Relaxed point defects in TiZnN2 (P21)

Each is one defect in a periodic cell, named by the atoms that it adds and removes. Nearby atoms may have rearranged, and its site needn't be the most stable one. Unless it was free, the lattice is the bulk crystal's, which may come from another functional.

Zn in place of one N atom (N31Ti16Zn17, charge +1), loosely relaxed in r2SCAN+rVV10:
64
Lattice="-6.429 -5.2094 5.5905 6.429 -5.2094 -5.5905 6.4962 -5.2094 5.7351" pbc="T T T"
N 6.516 -5.886 -4.681
Zn 4.899 -5.098 -3.667
Zn 7.984 -7.923 -1.931
Ti 4.829 -7.801 -1.773
N 4.922 -5.857 -1.782
N 3.265 -8.341 -0.974
N 9.736 -8.275 -0.969
N 3.271 -3.13 -1.02
Ti 6.46 -5.222 -0.899
Zn 3.229 -5.126 -0.884
N 6.389 -8.491 -0.789
N 0.086 -5.888 0.847
Ti 0.024 -7.835 0.893
Zn 3.226 -7.746 0.931
Ti -0.023 -2.637 0.907
N 6.579 -11.084 0.961
N 3.217 -10.954 1.028
Zn 9.712 -7.856 1.034
Ti 6.417 -7.796 1.039
N 3.2 -5.751 1.008
N 6.554 -5.836 0.975
N 9.687 -10.761 1.148
N 1.556 -3.279 1.749
N 1.539 -8.471 1.832
Ti 1.658 -5.206 1.844
Ti 1.668 -10.41 1.862
Zn 4.856 -10.391 1.935
N 7.98 -8.383 1.909
N -1.538 -8.289 1.868
Zn -1.592 -5.212 1.867
Zn 4.823 -5.183 1.931
Ti 8.088 -10.314 1.979
N 4.886 -8.354 2.026
N -1.515 -3.174 1.972
Ti 4.947 -13.124 3.739
N 1.54 -11.02 3.705
Ti -1.613 -7.785 3.741
Zn 1.74 -7.758 3.716
N 1.597 -5.732 3.734
N 5.036 -11.194 3.792
N 8.047 -10.933 3.809
Ti 4.722 -7.746 3.828
N -1.502 -5.853 3.793
Zn 8.126 -12.973 3.858
Zn 8.099 -7.777 3.857
N 4.915 -5.849 3.871
Zn 3.247 -11.337 4.616
Ti 6.485 -10.401 4.742
N -0.013 -8.467 4.706
Ti 0.038 -5.234 4.699
Zn -3.186 -5.135 4.719
N 6.465 -13.763 4.791
N 6.314 -8.433 4.762
Ti 6.516 -5.297 4.777
Zn 3.228 -5.13 4.783
Zn 3.04 -9.071 5.433
Zn -3.171 -7.741 6.476
N 3.236 -10.838 6.565
Ti 0.082 -7.827 6.551
Zn 3.384 -7.423 7.082
N 1.662 -8.468 7.443
N -1.474 -8.373 7.472
Ti 1.686 -10.416 7.563
N 1.656 -10.957 9.401

Zn in place of one N atom (N31Ti16Zn17, charge +3), loosely relaxed in r2SCAN+rVV10:
64
Lattice="-6.429 -5.2094 5.5905 6.429 -5.2094 -5.5905 6.4962 -5.2094 5.7351" pbc="T T T"
N 6.527 -5.884 -4.709
Zn 4.893 -5.099 -3.676
Zn 8.003 -7.915 -1.913
Ti 4.831 -7.82 -1.793
N 4.926 -5.876 -1.791
N 3.273 -8.349 -0.989
N 9.751 -8.267 -0.966
N 3.266 -3.124 -1.009
Ti 6.447 -5.23 -0.908
Zn 3.238 -5.121 -0.897
N 6.393 -8.486 -0.785
N 0.085 -5.865 0.825
N 6.575 -11.066 0.945
Ti 0.021 -7.821 0.919
Zn 3.225 -7.738 0.906
N 6.554 -5.861 0.947
Ti -0.009 -2.623 0.927
N 3.216 -10.953 1.035
Ti 6.429 -7.805 1.034
Zn 9.717 -7.836 1.038
N 3.205 -5.745 0.996
N 9.692 -10.758 1.129
N 1.55 -8.459 1.836
Ti 1.675 -5.225 1.848
N 1.534 -3.289 1.765
Ti 1.683 -10.409 1.873
Zn 4.858 -10.397 1.929
N 7.982 -8.375 1.913
N -1.535 -8.29 1.881
Zn -1.602 -5.193 1.862
Zn 4.831 -5.194 1.918
N -1.548 -3.138 1.921
Ti 8.1 -10.306 1.966
N 4.879 -8.347 2.042
Ti 4.95 -13.131 3.742
N 1.553 -11.006 3.72
Ti -1.625 -7.778 3.748
Zn 1.622 -7.748 3.704
N 1.636 -5.747 3.738
N 5.054 -11.197 3.783
N 8.059 -10.945 3.787
Ti 4.78 -7.776 3.818
N -1.478 -5.842 3.789
Zn 8.122 -12.977 3.883
Zn 8.109 -7.775 3.857
N 4.947 -5.895 3.86
Zn 3.274 -11.313 4.616
Ti 6.499 -10.435 4.726
N -0.022 -8.467 4.738
Ti 0.061 -5.231 4.69
Zn -3.175 -5.142 4.722
N 6.47 -13.75 4.826
N 6.308 -8.449 4.786
Ti 6.525 -5.275 4.773
Zn 3.262 -5.127 4.774
Zn 2.933 -9.068 5.449
Zn -3.182 -7.745 6.489
N 3.227 -10.832 6.568
Ti 0.059 -7.811 6.568
Zn 3.315 -7.402 7.145
N 1.643 -8.494 7.418
N -1.482 -8.387 7.481
Ti 1.679 -10.442 7.568
N 1.649 -10.958 9.411

Zn in place of one N atom (N31Ti16Zn17, charge +5), loosely relaxed in r2SCAN+rVV10:
64
Lattice="-6.429 -5.2094 5.5905 6.429 -5.2094 -5.5905 6.4962 -5.2094 5.7351" pbc="T T T"
N 6.41 -5.993 -4.732
Zn 4.775 -5.194 -3.736
Ti 4.738 -7.804 -1.897
N 4.891 -5.879 -1.809
Zn 8.028 -7.869 -1.62
N 3.222 -3.122 -1.063
N 3.2 -8.311 -0.984
Zn 3.177 -5.118 -0.984
N 9.724 -8.357 -0.881
Ti 6.415 -5.233 -0.906
N 6.29 -8.458 -0.826
Zn 3.499 -7.451 0.687
Zn 3.328 -2.801 0.831
Ti -0.218 -2.72 0.829
N 6.596 -11.118 0.894
Ti 0.007 -7.754 0.934
N 6.507 -5.876 0.934
N 0.099 -5.816 0.9
N 9.66 -11.002 1.042
Ti 6.45 -7.826 1.013
N 3.143 -5.593 1.033
N 3.131 -10.69 1.173
N 1.496 -2.983 1.819
Ti 1.586 -11.384 1.925
Zn 5.019 -10.581 1.915
Ti 8.145 -10.411 1.917
N 7.975 -8.474 1.877
N 4.834 -8.352 1.941
N -1.454 -8.347 1.853
Zn -1.663 -5.223 1.944
Ti 1.626 -5.038 1.89
N -1.687 -3.206 1.853
Zn 4.867 -5.147 1.97
Zn 3.02 -9.271 2.602
Ti -1.653 -7.769 3.731
N 1.546 -5.688 3.682
Zn 8.079 -12.985 3.781
N 1.582 -10.968 3.771
N 8.027 -10.966 3.764
Zn 8.07 -7.762 3.788
Ti 4.855 -7.726 3.769
Ti 4.822 -13.037 3.856
N 4.924 -11.104 3.873
N -1.574 -5.849 3.87
N 4.97 -5.825 3.865
Zn 1.552 -7.566 4.141
N 3.22 -8.451 4.44
Ti 6.488 -10.469 4.715
N -0.095 -8.474 4.744
N 6.349 -8.512 4.737
Ti -0.027 -5.193 4.686
Zn -3.264 -5.101 4.766
Zn 3.284 -5.13 4.775
N 6.424 -13.637 4.919
Zn 3.264 -10.477 4.917
Zn 3.266 -12.991 6.614
Ti 0.006 -7.863 6.611
Zn 3.183 -7.778 6.6
N 3.217 -11.008 6.769
N 1.535 -8.513 7.476
Ti 1.663 -10.449 7.577
N -1.552 -8.324 7.575
N 1.598 -10.945 9.453
Ti 0.07 -10.421 10.392

Zn in place of one N atom (N31Ti16Zn17, charge -1), loosely relaxed in r2SCAN+rVV10:
64
Lattice="-6.429 -5.2094 5.5905 6.429 -5.2094 -5.5905 6.4962 -5.2094 5.7351" pbc="T T T"
N 6.498 -5.899 -4.631
Zn 4.88 -5.093 -3.619
Zn 7.969 -7.918 -1.905
Ti 4.82 -7.755 -1.732
N 4.912 -5.822 -1.73
N 9.726 -8.274 -0.955
N 3.235 -3.133 -0.998
N 3.261 -8.347 -0.931
Zn 3.207 -5.122 -0.852
N 6.364 -8.526 -0.821
Ti -0.003 -7.842 0.902
N 0.054 -5.898 0.885
Ti -0.042 -2.642 0.925
N 6.567 -11.143 0.989
N 3.193 -10.978 1.04
Zn 3.223 -7.755 0.966
N 6.492 -5.986 1.026
N 3.171 -5.761 1.041
Ti 6.396 -7.89 1.052
Zn 9.676 -7.826 1.055
N 9.685 -10.772 1.161
N 1.526 -8.483 1.831
N 1.551 -3.276 1.773
Ti 1.647 -10.413 1.884
Zn 4.85 -10.427 1.928
N 7.989 -8.424 1.95
N -1.565 -8.289 1.867
Zn -1.64 -5.192 1.89
Ti 1.623 -5.195 1.862
Ti 8.068 -10.339 1.986
Zn 4.819 -5.232 1.953
N -1.502 -3.168 2.023
N 4.85 -8.4 2.069
Ti 4.936 -13.138 3.741
N 1.531 -11.025 3.731
Ti -1.653 -7.758 3.743
Zn 1.709 -7.737 3.697
N 1.576 -5.712 3.748
N 5.025 -11.21 3.793
N 8.024 -10.932 3.845
N -1.554 -5.836 3.803
Zn 8.127 -12.973 3.892
Ti 4.667 -7.79 3.874
Zn 8.072 -7.771 3.866
N 4.869 -5.889 3.895
Zn 3.253 -11.299 4.637
N -0.064 -8.435 4.624
Ti 0.011 -5.261 4.731
Zn -3.244 -5.136 4.724
N 6.436 -13.779 4.799
Ti 0.06 -10.392 4.769
Ti 6.464 -10.41 4.768
N 6.286 -8.453 4.778
Ti 6.471 -5.322 4.804
Zn 3.207 -5.129 4.803
Zn 2.853 -9.054 5.467
Ti 0.118 -7.896 6.537
Zn -3.165 -7.764 6.495
N 3.2 -10.869 6.6
Zn 3.421 -7.434 7.074
Ti 1.611 -10.397 7.528
N -1.457 -8.42 7.477
N 1.704 -8.44 7.525
N 1.589 -10.954 9.414

Zn in place of one N atom (N31Ti16Zn17, charge -3), loosely relaxed in r2SCAN+rVV10:
64
Lattice="-6.429 -5.2094 5.5905 6.429 -5.2094 -5.5905 6.4962 -5.2094 5.7351" pbc="T T T"
N 6.532 -5.731 -4.562
Zn 4.768 -5.191 -3.654
Zn 8.092 -7.766 -1.767
Ti 4.754 -7.803 -1.749
N 4.903 -5.868 -1.729
N 3.339 -3.155 -0.977
N 3.208 -8.366 -0.928
N 9.707 -8.394 -0.881
Ti 6.464 -5.249 -0.862
Zn 3.155 -5.142 -0.885
N 6.37 -8.463 -0.8
N 6.552 -11.082 0.949
Ti -0.006 -8.011 0.939
Zn 3.202 -7.728 0.936
N 0.072 -6.072 0.927
N 3.207 -10.98 1.038
N 6.553 -5.893 0.98
N 3.157 -5.732 1.021
N 9.658 -10.986 1.116
Ti 6.478 -7.858 1.058
Ti -0.016 -2.476 1.283
Zn -1.552 -5.166 1.836
Ti 1.589 -5.179 1.834
N 1.577 -8.486 1.889
N 8.063 -8.514 1.859
N -1.595 -8.391 1.913
N 4.878 -8.404 1.879
Zn 4.826 -5.166 1.883
Ti 1.703 -10.39 1.955
Zn 4.841 -10.42 2.006
Ti 8.12 -10.445 1.979
N 1.58 -3.265 1.962
N -1.659 -3.161 2.04
Ti -1.589 -7.795 3.742
Ti 4.55 -7.665 3.659
Zn 8.326 -7.674 3.703
N 1.554 -5.733 3.726
Ti 4.847 -13.206 3.827
Zn 8.061 -13.117 3.846
N 4.921 -11.282 3.836
N 8.085 -11.081 3.794
N 1.602 -10.957 3.814
Zn 1.59 -7.755 3.764
N -1.491 -5.856 3.807
N 4.9 -5.749 3.804
N 3.181 -8.369 4.703
Ti 6.535 -5.551 4.747
Ti 0.033 -5.204 4.701
Zn -3.169 -5.142 4.748
Ti 6.491 -10.694 4.766
Zn 3.357 -10.347 4.76
N -0.059 -8.505 4.76
Zn 6.442 -8.35 4.835
Zn 3.213 -5.163 4.807
N 6.402 -13.845 4.859
Zn -3.25 -7.764 6.515
Zn 3.306 -12.937 6.568
Ti 0.012 -7.827 6.593
Zn 3.313 -7.779 6.58
N 3.294 -10.946 6.665
Ti 1.739 -10.37 7.489
N -1.54 -8.369 7.5
N 1.547 -8.45 7.47
N 1.741 -10.876 9.308

Zn in place of one N atom (N31Ti16Zn17, charge +2, atomic moments summing to 0.8 μB), loosely relaxed in r2SCAN+rVV10:
64
Lattice="-6.429 -5.2094 5.5905 6.429 -5.2094 -5.5905 6.4962 -5.2094 5.7351" pbc="T T T"
N 6.523 -5.878 -4.696
Zn 4.896 -5.1 -3.672
Zn 7.996 -7.917 -1.921
Ti 4.831 -7.814 -1.786
N 4.926 -5.869 -1.785
N 3.269 -8.345 -0.985
N 9.742 -8.268 -0.962
N 3.271 -3.127 -1.016
Ti 6.455 -5.222 -0.909
Zn 3.233 -5.124 -0.891
N 6.392 -8.487 -0.786
N 0.085 -5.878 0.834
N 6.579 -11.076 0.946
Ti 0.022 -7.829 0.908
Zn 3.23 -7.742 0.918
N 6.551 -5.85 0.949
Ti -0.015 -2.631 0.914
N 3.217 -10.956 1.031
Ti 6.423 -7.803 1.04
Zn 9.711 -7.839 1.039
N 3.202 -5.747 1.001
N 9.688 -10.76 1.143
N 1.545 -8.463 1.83
Ti 1.665 -5.215 1.844
N 1.546 -3.284 1.758
Ti 1.677 -10.408 1.868
Zn 4.859 -10.395 1.93
N 7.98 -8.38 1.916
N -1.538 -8.291 1.876
Zn -1.596 -5.202 1.862
Zn 4.827 -5.191 1.926
N -1.534 -3.156 1.944
Ti 8.092 -10.31 1.976
N 4.886 -8.358 2.022
Ti 4.946 -13.134 3.743
N 1.548 -11.012 3.713
Ti -1.617 -7.784 3.745
Zn 1.699 -7.754 3.709
N 1.614 -5.736 3.733
N 5.05 -11.202 3.785
N 8.051 -10.939 3.799
Ti 4.723 -7.753 3.818
N -1.489 -5.849 3.79
Zn 8.12 -12.976 3.871
Zn 8.096 -7.781 3.866
N 4.929 -5.856 3.872
Zn 3.267 -11.318 4.612
Ti 6.488 -10.407 4.735
N -0.009 -8.46 4.725
Ti 0.05 -5.23 4.689
Zn -3.181 -5.14 4.719
N 6.468 -13.756 4.813
N 6.311 -8.44 4.786
Ti 6.519 -5.288 4.773
Zn 3.241 -5.126 4.783
Zn 2.998 -9.066 5.448
Zn -3.177 -7.745 6.482
N 3.23 -10.842 6.569
Ti 0.073 -7.819 6.561
Zn 3.345 -7.414 7.118
N 1.652 -8.488 7.43
N -1.475 -8.381 7.476
Ti 1.68 -10.437 7.565
N 1.655 -10.961 9.405

Zn in place of one N atom (N31Ti16Zn17, charge +4, atomic moments summing to 0.6 μB), loosely relaxed in r2SCAN+rVV10:
64
Lattice="-6.429 -5.2094 5.5905 6.429 -5.2094 -5.5905 6.4962 -5.2094 5.7351" pbc="T T T"
Zn 4.783 -5.193 -3.737
Ti 4.748 -7.809 -1.901
N 4.899 -5.881 -1.808
Zn 8.046 -7.872 -1.612
N 3.214 -8.329 -1.006
Zn 3.194 -5.1 -0.98
N 3.225 -3.106 -1.047
N 9.739 -8.365 -0.869
Ti 6.421 -5.233 -0.901
N 6.298 -8.457 -0.82
Zn 3.414 -7.434 0.666
Ti -0.212 -2.734 0.83
Zn 3.342 -2.721 0.847
N -0.028 -0.804 0.847
N 6.572 -11.095 0.921
N 6.509 -5.886 0.937
N 0.127 -5.827 0.915
Ti 0.058 -7.785 0.97
Ti 6.425 -7.832 1.02
N 3.165 -5.563 1.027
N 9.657 -11 1.059
N 3.149 -10.773 1.165
N -1.688 -3.21 1.848
N 1.492 -2.982 1.83
Ti 1.579 -11.365 1.929
Ti 8.141 -10.413 1.927
N 7.964 -8.473 1.877
N -1.449 -8.35 1.868
N 4.786 -8.349 1.928
Zn -1.652 -5.232 1.93
Ti 1.643 -5.037 1.898
Zn 4.976 -10.529 1.956
Zn 4.872 -5.146 1.976
Zn 2.85 -9.126 2.473
Ti -1.647 -7.771 3.735
N 1.561 -5.666 3.704
Zn 8.082 -13 3.779
N 1.587 -10.973 3.782
N 8.045 -10.973 3.775
Ti 4.837 -7.762 3.772
Zn 8.069 -7.769 3.791
Ti 4.844 -13.046 3.874
N 4.941 -11.116 3.892
N 4.969 -5.853 3.862
N -1.558 -5.848 3.862
Zn 1.516 -7.584 4.035
N 3.207 -8.433 4.464
Ti 6.503 -10.49 4.733
N 6.352 -8.536 4.736
Ti -0.019 -5.193 4.699
N -0.1 -8.474 4.765
Ti 6.499 -5.231 4.797
Zn -3.261 -5.118 4.773
Zn 3.291 -5.144 4.785
N 6.441 -13.665 4.929
Zn 3.272 -10.454 4.88
Zn 3.185 -7.786 6.548
Zn 3.28 -12.988 6.624
Ti 0.011 -7.844 6.62
N 3.222 -11.001 6.748
N 1.541 -8.513 7.47
Ti 1.672 -10.45 7.566
N -1.538 -8.325 7.588
N 1.604 -10.952 9.441

Zn in place of one N atom (N31Ti16Zn17, charge -2, atomic moments summing to 0.7 μB), loosely relaxed in r2SCAN+rVV10:
64
Lattice="-6.429 -5.2094 5.5905 6.429 -5.2094 -5.5905 6.4962 -5.2094 5.7351" pbc="T T T"
N 6.539 -5.713 -4.56
Zn 4.765 -5.19 -3.651
Ti 4.756 -7.812 -1.77
Zn 8.087 -7.764 -1.77
N 4.902 -5.877 -1.732
N 3.305 -3.153 -0.98
N 3.21 -8.368 -0.949
N 9.694 -8.394 -0.877
Ti 6.46 -5.247 -0.87
Zn 3.161 -5.146 -0.883
N 6.367 -8.471 -0.802
N 6.549 -11.087 0.949
Zn 3.196 -7.729 0.914
N 0.065 -6.081 0.938
N 3.211 -10.974 1.043
Ti -0.009 -8.018 0.962
Ti 6.469 -7.856 1.046
N 6.554 -5.892 0.966
N 3.156 -5.736 1.022
N 9.658 -10.988 1.118
Ti 0.016 -2.463 1.291
Ti 1.591 -5.195 1.843
N 1.584 -8.475 1.898
N 8.052 -8.513 1.86
N -1.605 -8.389 1.931
N 4.873 -8.401 1.864
Zn -1.561 -5.179 1.853
Zn 4.825 -5.159 1.872
Ti 1.714 -10.378 1.96
Zn 4.845 -10.422 2.009
Ti 8.12 -10.449 1.974
N 1.591 -3.272 1.954
N -1.631 -3.166 2.006
Ti 4.557 -7.632 3.617
Zn 8.378 -7.649 3.637
N 1.553 -5.745 3.732
Ti 4.829 -13.217 3.825
Zn 8.062 -13.11 3.841
N 4.912 -11.29 3.845
N 8.075 -11.062 3.799
N 1.602 -10.956 3.815
Ti -1.594 -7.808 3.757
Zn 1.613 -7.769 3.785
N -1.499 -5.872 3.814
N 4.899 -5.719 3.805
N 3.24 -8.37 4.701
Ti 0.029 -5.215 4.701
Ti 6.48 -10.749 4.774
Zn 3.345 -10.356 4.768
N -0.05 -8.502 4.77
Zn 6.469 -8.359 4.82
Ti 6.519 -5.49 4.761
Zn 3.2 -5.161 4.813
Zn -3.173 -5.142 4.755
N 6.398 -13.814 4.868
Zn -3.242 -7.753 6.517
Zn 3.305 -12.941 6.566
Ti 0.016 -7.83 6.598
Zn 3.309 -7.779 6.584
N 3.278 -10.947 6.681
Ti 1.724 -10.38 7.498
N 1.554 -8.462 7.478
N -1.539 -8.367 7.495
N 1.706 -10.888 9.337

Ti in place of one N atom (N31Ti17Zn16, charge +1, atomic moments summing to 1.7 μB), loosely relaxed in r2SCAN+rVV10:
64
Lattice="-6.429 -5.2094 5.5905 6.429 -5.2094 -5.5905 6.4962 -5.2094 5.7351" pbc="T T T"
N 6.539 -5.813 -4.691
Zn 4.846 -5.245 -3.622
Ti 4.894 -7.899 -1.875
Zn 8.079 -7.78 -1.79
N 4.944 -5.972 -1.717
N 3.336 -8.464 -1.084
N 3.192 -3.179 -0.953
N 6.431 -8.53 -0.766
N 9.718 -8.219 -0.804
Ti 6.461 -5.295 -0.849
Zn 3.295 -5.185 -0.778
Zn 3.227 -7.915 0.74
Ti 0.055 -2.619 0.839
N 6.617 -11.062 0.956
N 3.212 -10.973 0.992
N 6.603 -5.92 0.988
Ti 0.027 -8.007 1.089
Ti 6.474 -7.872 1.104
N 0.184 -6.069 1.131
N 9.7 -10.958 1.166
N 3.297 -5.886 1.211
Zn 4.866 -10.473 1.819
N -1.471 -3.146 1.819
Ti 1.696 -10.467 1.907
N 1.681 -8.536 1.925
Zn -1.497 -5.192 1.895
Ti 1.662 -5.153 1.932
Zn 5.017 -4.991 1.859
N 1.537 -3.217 1.866
Ti 8.174 -10.421 2.042
N -1.587 -8.427 2.004
N 7.969 -8.482 2.051
N 4.89 -8.33 2.108
Ti 3.627 -6.819 3.088
Zn 8.213 -13.102 3.727
Ti 4.786 -12.892 3.833
N 8.24 -11.054 3.849
N 1.599 -10.952 3.796
Ti -1.68 -7.825 3.811
N -1.403 -5.892 3.847
N 1.819 -5.912 3.781
N 4.897 -5.66 3.824
N 4.965 -10.888 3.86
Zn 1.538 -8.058 3.9
Ti 5.174 -8.881 3.984
Zn 7.867 -7.899 4.072
N 3.46 -8.345 4.602
Zn -3.175 -5.253 4.665
Ti 0.169 -5.273 4.675
N 6.429 -13.408 4.839
N -0.117 -8.544 4.82
Ti 6.694 -11.119 4.903
Zn 3.189 -10.458 4.897
Zn 3.307 -4.951 4.979
Zn -3.205 -7.749 6.513
Zn 3.364 -7.737 6.536
Ti 0.072 -7.802 6.613
Zn 3.27 -12.953 6.744
N 3.314 -10.954 6.794
N 1.636 -8.491 7.409
Ti 1.738 -10.424 7.582
N -1.502 -8.243 7.551
N 1.595 -10.925 9.435
Ti 0.068 -10.361 10.353

Ti in place of one N atom (N31Ti17Zn16, charge +3), loosely relaxed in r2SCAN+rVV10:
64
Lattice="-6.429 -5.2094 5.5905 6.429 -5.2094 -5.5905 6.4962 -5.2094 5.7351" pbc="T T T"
N 6.533 -5.818 -4.742
Zn 4.837 -5.229 -3.625
Ti 4.886 -7.901 -1.875
Zn 8.084 -7.788 -1.785
N 4.95 -5.973 -1.724
N 3.32 -8.465 -1.101
Ti 6.467 -5.3 -0.853
N 3.222 -3.192 -0.917
N 6.432 -8.55 -0.776
N 9.734 -8.25 -0.824
Zn 3.324 -5.195 -0.777
Zn 3.212 -7.938 0.722
Ti 0.051 -2.591 0.902
N 6.611 -11.075 0.963
N 3.212 -10.965 1.008
N 6.603 -5.929 0.982
Ti 0.016 -7.918 1.076
Ti 6.47 -7.877 1.09
N 0.164 -5.975 1.061
N 9.702 -10.956 1.154
N 3.297 -5.894 1.256
Zn 4.868 -10.456 1.833
N -1.479 -3.151 1.811
Ti 1.695 -10.455 1.897
N 1.639 -8.51 1.899
Zn -1.546 -5.188 1.918
Ti 1.681 -5.166 1.939
Zn 5.033 -5.028 1.893
N 1.538 -3.249 1.863
Ti 8.178 -10.423 2.029
N 7.96 -8.483 2.046
N -1.558 -8.407 1.994
N 4.87 -8.321 2.096
Ti 3.633 -6.905 3.081
Zn 8.193 -13.079 3.738
N 1.824 -5.904 3.747
Ti 4.785 -12.87 3.845
N 1.6 -10.963 3.77
Ti -1.672 -7.822 3.821
N 8.239 -11.037 3.856
N 4.985 -10.857 3.861
Zn 1.496 -8.069 3.892
N -1.393 -5.886 3.854
N 4.95 -5.839 3.852
Ti 5.192 -8.783 4.004
Zn 7.958 -7.897 4.049
N 3.408 -8.344 4.582
Zn -3.175 -5.253 4.673
Ti 0.17 -5.282 4.703
N -0.128 -8.548 4.839
N 6.415 -13.429 4.853
Ti 6.697 -10.927 4.879
Zn 3.184 -10.437 4.877
Zn 3.343 -4.982 4.959
Zn -3.19 -7.751 6.546
Zn 3.34 -7.74 6.54
Ti 0.061 -7.823 6.637
Zn 3.272 -12.961 6.725
N 3.299 -10.963 6.771
N 1.628 -8.501 7.426
Ti 1.738 -10.439 7.583
N -1.504 -8.282 7.605
N 1.589 -10.966 9.449
Ti 0.075 -10.364 10.347

Ti in place of one N atom (N31Ti17Zn16, charge +5), loosely relaxed in r2SCAN+rVV10:
64
Lattice="-6.429 -5.2094 5.5905 6.429 -5.2094 -5.5905 6.4962 -5.2094 5.7351" pbc="T T T"
N 6.497 -5.808 -4.77
Zn 4.819 -5.245 -3.611
Ti 4.884 -7.907 -1.861
Zn 8.046 -7.786 -1.797
N 4.952 -5.98 -1.713
N 3.33 -8.474 -1.064
Ti 6.47 -5.292 -0.856
N 3.212 -3.207 -0.906
N 6.428 -8.555 -0.761
N 9.711 -8.215 -0.836
Zn 3.344 -5.202 -0.769
Zn 3.202 -7.984 0.768
Ti 0.012 -2.583 0.888
N 6.63 -11.073 0.962
N 3.208 -10.959 1.01
N 0.186 -5.99 1.045
N 6.607 -5.933 0.982
Ti -0.004 -7.941 1.13
Ti 6.474 -7.871 1.088
N 9.687 -10.967 1.153
N 3.314 -5.893 1.302
Zn 4.888 -10.51 1.786
N -1.485 -3.159 1.819
N 1.505 -3.217 1.85
Ti 1.677 -10.481 1.888
N 1.62 -8.539 1.903
Zn -1.533 -5.192 1.925
Ti 1.675 -5.126 1.914
Zn 5.07 -4.987 1.865
Ti 8.186 -10.419 2.035
N 7.969 -8.481 2.019
N -1.58 -8.422 2.02
N 4.857 -8.291 2.146
Ti 3.627 -6.779 3.084
Zn 8.263 -13.098 3.701
N 1.853 -5.878 3.711
Ti 4.756 -12.912 3.826
N 1.598 -10.965 3.767
Ti -1.675 -7.829 3.843
N 8.261 -11.05 3.881
N 5.035 -10.849 3.898
Ti 5.078 -8.885 3.947
Zn 1.508 -8.066 3.864
N -1.38 -5.887 3.86
N 4.942 -5.693 3.861
Zn 8.01 -7.881 3.977
N 3.434 -8.3 4.547
Zn -3.175 -5.261 4.667
Ti 0.173 -5.281 4.702
N -0.105 -8.536 4.838
N 6.432 -13.344 4.859
Ti 6.733 -11.132 4.869
Zn 3.149 -10.525 4.903
Zn 3.327 -4.936 4.999
Zn 3.347 -7.75 6.546
Zn -3.218 -7.742 6.535
Ti 0.075 -7.818 6.631
Zn 3.278 -12.957 6.739
N 3.313 -10.964 6.788
N 1.635 -8.514 7.418
Ti 1.742 -10.45 7.589
N -1.52 -8.254 7.589
N 1.571 -10.993 9.458
Ti 0.089 -10.303 10.344

Ti in place of one N atom (N31Ti17Zn16, charge +7), loosely relaxed in r2SCAN+rVV10:
64
Lattice="-6.429 -5.2094 5.5905 6.429 -5.2094 -5.5905 6.4962 -5.2094 5.7351" pbc="T T T"
N 6.596 -5.8 -4.732
Zn 4.878 -5.204 -3.607
Ti 4.857 -7.89 -1.976
Zn 7.889 -7.93 -1.865
N 4.925 -5.977 -1.741
N 3.374 -8.436 -1.081
N 9.627 -8.238 -0.893
Ti 6.483 -5.265 -0.928
N 6.312 -8.537 -0.811
Zn 3.266 -5.221 -0.799
N 3.163 -3.213 -0.842
Zn 3.235 -7.88 0.752
N 0.112 -6.008 0.922
N 6.647 -5.866 0.912
Ti 0.196 -2.539 0.888
N 6.569 -11.009 1.037
Ti 6.424 -7.799 1.033
N 3.323 -10.887 1.12
Ti 0.021 -7.964 1.145
Zn 9.745 -7.904 1.1
N 9.669 -10.753 1.257
N 3.31 -5.906 1.312
N -1.45 -3.249 1.515
Zn 5.021 -5.008 1.629
N 1.556 -3.308 1.817
Ti 1.766 -10.39 1.928
N 1.642 -8.45 1.941
N 7.98 -8.373 1.94
Ti 1.67 -5.271 1.924
Zn -1.515 -5.426 2.039
Ti 8.086 -10.299 2.096
Zn 4.893 -10.225 2.107
N -1.577 -8.368 2.052
N 4.887 -8.17 2.073
Ti 3.963 -6.968 3.159
Zn 8.318 -13.075 3.693
N 1.545 -11.068 3.699
Zn 8.353 -7.695 3.709
Ti 4.78 -13.784 3.79
N 1.692 -5.8 3.773
N 8.155 -11.027 3.885
Ti -1.677 -7.863 3.903
Zn 1.53 -7.904 3.897
N -1.464 -5.938 3.898
N 4.988 -5.364 3.873
N 5.012 -10.555 4.091
Zn 3.256 -11.465 4.516
Ti 6.562 -11.387 4.743
N 3.375 -8.047 4.692
N -0.083 -8.506 4.849
Ti 0.073 -5.262 4.763
Zn -3.12 -5.199 4.789
N 6.474 -13.481 4.854
Zn 3.091 -5.05 5.003
Ti 4.305 -9.433 5.524
N 3.361 -10.818 6.519
Ti 0.045 -7.752 6.639
Zn -3.187 -7.653 6.58
Zn 3.145 -7.439 6.665
N 1.612 -8.491 7.438
Ti 1.762 -10.385 7.481
N -1.538 -8.263 7.534
N 1.695 -10.943 9.369
Ti 0.268 -10.323 10.38
